Relaxed surfaces of CaWO4 (I41/amd)

Miller indices refer to the conventional cell with roughly a = 7.4 Å, c = 6.4 Å. A slab's termination, or an adsorbate's site, needn't be the most stable one. Unless it was free, the lattice is the bulk crystal's, which may come from another functional.

A (100) slab (6 Ca, 24 O and 6 W atoms), relaxed in r2SCAN:
36
Lattice="6.6469 0 0 0 7.3668 0 0 0 25.1857" pbc="T T F"
O 0.352 1.842 7.596
O 6.295 5.525 7.596
O 4.675 0.448 8.793
O 4.675 3.236 8.793
O 1.971 4.131 8.793
O 1.971 6.919 8.793
W 5.798 1.842 8.869
W 0.849 5.525 8.869
Ca 2.419 1.842 8.966
Ca 4.228 5.525 8.966
O 0.176 1.842 10.335
O 6.471 5.525 10.335
O 3.04 1.842 11.193
O 3.607 5.525 11.193
O 5.224 0.438 12.593
Ca 0.798 1.842 12.593
W 4.138 1.842 12.593
O 5.224 3.246 12.593
O 1.422 4.121 12.593
W 2.509 5.525 12.593
Ca 5.849 5.525 12.593
O 1.422 6.929 12.593
O 3.04 1.842 13.993
O 3.607 5.525 13.993
O 0.176 1.842 14.851
O 6.471 5.525 14.851
Ca 2.419 1.842 16.219
Ca 4.228 5.525 16.219
W 5.798 1.842 16.317
W 0.849 5.525 16.317
O 4.675 0.448 16.392
O 4.675 3.236 16.392
O 1.971 4.131 16.392
O 1.971 6.919 16.392
O 0.352 1.842 17.59
O 6.295 5.525 17.59

A (101) slab (6 Ca, 24 O and 6 W atoms), relaxed in r2SCAN:
36
Lattice="6.179 0 0 -1.7875 5.9148 0 0 0 28.5913" pbc="T T F"
O 3.216 2.684 7.793
O -1.23 5.017 7.793
Ca 1.582 1.119 7.873
O 1.708 5.613 8.325
O -0.146 2.402 8.48
W 4.601 3.466 8.576
W 1.546 5.733 10.065
O 1.895 0.887 10.209
O 4.355 3.648 10.335
O 4.799 0.491 10.82
O 1.327 4.136 10.82
Ca 0.191 2.152 11.241
Ca 3.361 4.386 12.392
O 0.582 0.117 12.923
O 2.252 2.366 12.923
O 5.279 2.962 13.126
O 1.663 5.647 13.463
W 2.039 0.78 13.692
W 5.111 3.087 14.9
O 3.7 4.134 15.128
O 1.871 0.905 15.466
O 4.898 1.501 15.668
O 0.389 3.75 15.668
Ca 2.001 5.396 16.199
Ca 0.78 1.715 17.35
O 2.351 3.376 17.771
O 4.036 5.645 17.771
O 2.795 0.219 18.256
O 5.255 2.98 18.382
W 3.816 4.048 18.526
W 2.549 0.401 20.016
O 1.117 1.464 20.112
O 3.654 4.168 20.266
Ca -0.611 2.748 20.719
O 3.934 1.183 20.798
O 0.414 4.764 20.798

A (301) slab (10 Ca, 40 O and 10 W atoms), relaxed in r2SCAN:
60
Lattice="7.3668 0 0 -3.6834 10.629 0 0 0 27.0423" pbc="T T F"
O 1.842 5.337 7.618
O 5.525 4.815 7.813
O -0.372 7.328 8.099
O 4.055 7.328 8.099
Ca 1.842 7.655 8.292
W -1.842 6.422 8.533
W 1.842 4.707 9.243
O 0.454 3.625 9.548
O 3.23 3.625 9.548
Ca 5.525 3.459 9.801
O 1.842 9.273 9.9
O -1.842 9.941 9.889
O 1.842 6.208 10.234
O -1.842 5.956 10.272
O 4.138 1.191 10.455
O 6.912 1.191 10.455
Ca 1.842 1.695 10.495
W 5.525 0.155 10.843
W -1.842 9.297 11.521
O -0.426 8.255 11.85
O 4.11 8.255 11.85
O 5.525 3.648 12.095
Ca 1.842 7.697 12.133
O 1.842 3.136 12.285
O 1.842 0.167 12.498
O 1.842 10.268 12.546
Ca -1.842 6.201 12.578
O 0.44 5.646 12.931
O 3.243 5.646 12.931
W 1.842 4.611 13.271
W 5.525 3.048 13.771
O -0.44 2.013 14.111
O 4.123 2.013 14.111
Ca 1.842 1.458 14.465
O -1.842 7.492 14.545
O 1.842 8.019 14.496
O 5.525 4.523 14.757
O 1.842 4.011 14.947
Ca 1.842 10.591 14.909
O -3.257 10.032 15.192
O -0.426 10.032 15.192
W -1.842 8.991 15.521
W 1.842 7.504 16.199
Ca -1.842 5.964 16.548
O 0.455 6.468 16.587
O 3.229 6.468 16.587
O 5.525 1.451 16.809
O 1.842 1.703 16.77
O 1.842 9.014 17.142
Ca 1.842 4.2 17.241
O -1.842 8.347 17.153
O -0.454 4.034 17.495
O 4.137 4.034 17.495
W 5.525 2.952 17.799
W 1.842 1.237 18.509
Ca 5.525 0.004 18.75
O 0.372 0.331 18.943
O 3.312 0.331 18.943
O 1.842 2.844 19.229
O 5.525 2.321 19.425

A (310) slab (10 Ca, 40 O and 10 W atoms), relaxed in r2SCAN:
60
Lattice="6.6469 0 0 -3.3234 11.648 0 0 0 28.1585" pbc="T T F"
O 2.658 10.866 7.75
O 2.006 0.486 8.168
O 3.542 7.06 8.728
Ca 0.607 10.881 8.827
W -2.572 11.068 8.808
O -1.579 9.594 9.106
O 1.201 8.757 9.441
O 2.923 3.584 9.993
W 2.386 7.5 9.959
Ca -1.009 7.557 10.071
O 0.074 0.016 10.338
O 1.314 6.142 10.388
O -1.4 5.33 10.579
O 3.525 0.09 10.921
Ca 0.867 4.044 11.248
W 4.152 4.038 11.157
O 3.451 7.992 11.312
O 5.3 2.708 11.517
O 1.419 1.926 12.03
O -0.337 8.279 12.171
W 2.495 0.544 12.308
Ca 5.842 0.604 12.392
O 3.18 4.542 12.565
O -1.905 10.89 12.854
O 1.885 10.043 12.998
O 0.251 4.809 13.327
W 0.801 8.721 13.473
Ca 4.099 8.717 13.465
O 3.663 0.964 13.579
O 1.894 7.389 13.901
O 4.753 6.589 14.257
O -0.339 1.366 14.579
W -0.801 5.257 14.685
Ca 2.548 5.26 14.693
O -0.251 9.169 14.831
O 4.762 3.935 15.161
O 1.905 3.088 15.304
O 3.467 9.435 15.594
Ca 4.128 1.726 15.766
W 0.829 1.786 15.85
O 0.337 5.698 15.987
O 1.904 0.403 16.128
O 1.347 11.269 16.642
O 3.195 5.986 16.847
Ca -0.867 9.934 16.91
W 2.495 9.939 17.001
O -0.202 2.24 17.238
O 1.4 8.648 17.58
O 3.249 2.314 17.821
O -1.314 7.836 17.77
Ca 1.009 6.42 18.087
W 4.261 6.478 18.2
O -2.923 10.393 18.166
O -1.201 5.221 18.717
O 1.579 4.384 19.052
Ca -0.607 3.097 19.331
W 2.572 2.91 19.35
O 3.105 6.917 19.431
O 1.318 1.843 19.99
O 3.989 3.112 20.408
